Relaxed structures: Fm-3m RbCl(100) on P63/mmc BaNiO3(11-20)

2 cells of RbCl(100) on 1 of BaNiO3(11-20), with [011] along [0001]; the film is strained by +5.0% and +2.8% in the plane and −0.9% along its normal. The learned potential PET-MAD placed the film on the substrate, for up to three pairs of terminations. DFT then relaxed up to 6 Å on each side of the interface, with the rest of the substrate held and the rest of the film rigid, and the same atoms of each slab alone.

The interface (16 Ba, 12 Cl, 16 Ni, 48 O and 12 Rb atoms), relaxed in r2SCAN+rVV10:
104
Lattice="4.7635 0 0 0 9.7264 0 0 0 56" pbc="T T F"
O 3.559 0.714 7.431
O 1.175 9.013 7.43
Ni 2.368 0.001 8.606
Ni 4.75 0.001 8.606
O 1.179 1.463 8.646
O 3.559 8.264 8.645
Ba 3.561 2.979 8.675
Ba 1.193 6.75 8.671
O 3.561 0.742 9.904
O 1.179 8.983 9.906
O 1.192 4.148 10.005
O 3.573 5.578 10.007
O 3.572 3.42 11.299
Ni 0.001 4.863 11.28
Ni 2.382 4.864 11.281
O 1.192 6.306 11.302
Ba 1.184 1.584 11.421
Ba 3.575 8.141 11.421
O 1.192 4.156 12.533
O 3.574 5.57 12.533
O 3.573 0.721 12.96
O 1.191 9.005 12.96
Ni 0 0 14.209
Ni 2.382 0 14.209
O 1.191 1.442 14.209
Ba 3.573 3.242 14.209
Ba 1.191 6.484 14.209
O 3.573 8.284 14.209
O 3.573 0.721 15.458
O 1.191 9.005 15.458
O 1.191 4.142 15.768
O 3.573 5.584 15.768
Ba 1.191 1.621 17.017
O 3.573 3.421 17.017
Ni 0 4.863 17.017
Ni 2.382 4.863 17.017
O 1.191 6.305 17.017
Ba 3.573 8.105 17.017
O 1.191 4.142 18.266
O 3.573 5.584 18.266
O 3.573 0.721 18.576
O 1.191 9.005 18.576
Ni 0 0 19.825
Ni 2.382 0 19.825
O 1.191 1.442 19.825
Ba 3.573 3.242 19.825
Ba 1.191 6.484 19.825
O 3.573 8.284 19.825
O 3.573 0.721 21.074
O 1.191 9.005 21.074
O 1.191 4.142 21.384
O 3.573 5.584 21.384
Ba 1.191 1.621 22.633
O 3.573 3.421 22.633
Ni 0 4.863 22.633
Ni 2.382 4.863 22.633
O 1.191 6.305 22.633
Ba 3.573 8.105 22.633
O 1.191 4.142 23.881
O 3.573 5.584 23.881
O 3.631 0.716 24.237
O 1.25 9.018 24.238
Ba 1.183 6.449 25.443
Ni 0.058 0.004 25.481
Ni 2.439 0.005 25.481
O 1.249 1.438 25.485
Ba 3.566 3.271 25.451
O 3.631 8.293 25.46
O 3.632 0.716 26.731
O 1.248 9.014 26.744
O 1.135 4.133 26.972
O 3.516 5.592 26.954
Ba 3.561 7.952 28.125
Ba 1.18 1.783 28.21
O 3.515 3.438 28.206
Ni 2.328 4.87 28.243
Ni 4.705 4.868 28.243
O 1.134 6.33 28.246
O 1.134 4.133 29.436
O 3.517 5.618 29.425
Cl 3.521 0.461 30.351
Rb 1.114 6.147 31.257
Rb 1.102 2.414 32.045
Cl 3.488 4.4 32.556
Cl 1.064 1.993 35.42
Cl 1.062 7.048 35.504
Rb 3.444 9.358 35.543
Rb 3.439 4.598 35.59
Rb 1.057 2.094 38.768
Cl 3.439 4.526 38.768
Rb 1.057 6.957 38.768
Cl 3.439 9.389 38.768
Cl 1.057 2.094 42.016
Rb 3.439 4.526 42.016
Cl 1.057 6.957 42.016
Rb 3.439 9.389 42.016
Rb 1.068 2.103 45.274
Cl 3.431 4.524 45.279
Rb 1.068 6.966 45.274
Cl 3.431 9.388 45.279
Cl 1.054 2.092 48.513
Rb 3.438 4.526 48.507
Cl 1.054 6.955 48.513
Rb 3.438 9.389 48.507

The strained slab of Fm-3m RbCl(100) alone (12 Cl and 12 Rb atoms), relaxed in r2SCAN+rVV10:
24
Lattice="4.7635 0 0 0 9.7264 0 0 0 30.24" pbc="T T F"
Rb 1.022 2.094 7.015
Cl 3.401 4.535 7.016
Rb 1.024 6.973 7.014
Cl 3.4 9.394 6.995
Cl 1.029 2.1 10.231
Rb 3.417 4.534 10.238
Cl 1.038 6.966 10.237
Rb 3.417 9.386 10.229
Rb 1.034 2.091 13.5
Cl 3.415 4.523 13.5
Rb 1.034 6.954 13.5
Cl 3.415 9.386 13.5
Cl 1.034 2.091 16.748
Rb 3.415 4.523 16.748
Cl 1.034 6.954 16.748
Rb 3.415 9.386 16.748
Rb 1.045 2.1 20.006
Cl 3.408 4.522 20.011
Rb 1.045 6.963 20.006
Cl 3.408 9.385 20.011
Cl 1.031 2.09 23.245
Rb 3.415 4.523 23.239
Cl 1.031 6.953 23.245
Rb 3.415 9.386 23.239
